Relaxed surfaces of BiOCl (P4/nmm)

Miller indices refer to the conventional cell with roughly a = 3.9 Å, c = 7.5 Å. A slab's termination, or an adsorbate's site, needn't be the most stable one. Unless it was free, the lattice is the bulk crystal's, which may come from another functional.

A (001) slab (4 Bi, 4 Cl and 4 O atoms), relaxed in r2SCAN:
12
Lattice="3.8937 0 0 0 3.8937 0 0 0 27.2655" pbc="T T F"
Cl 2.92 2.92 7.208
Bi 0.973 0.973 8.59
O 2.92 0.973 9.845
O 0.973 2.92 9.845
Bi 2.92 2.92 11.1
Cl 0.973 0.973 12.456
Cl 2.92 2.92 14.81
Bi 0.973 0.973 16.165
O 2.92 0.973 17.421
O 0.973 2.92 17.421
Bi 2.92 2.92 18.675
Cl 0.973 0.973 20.057
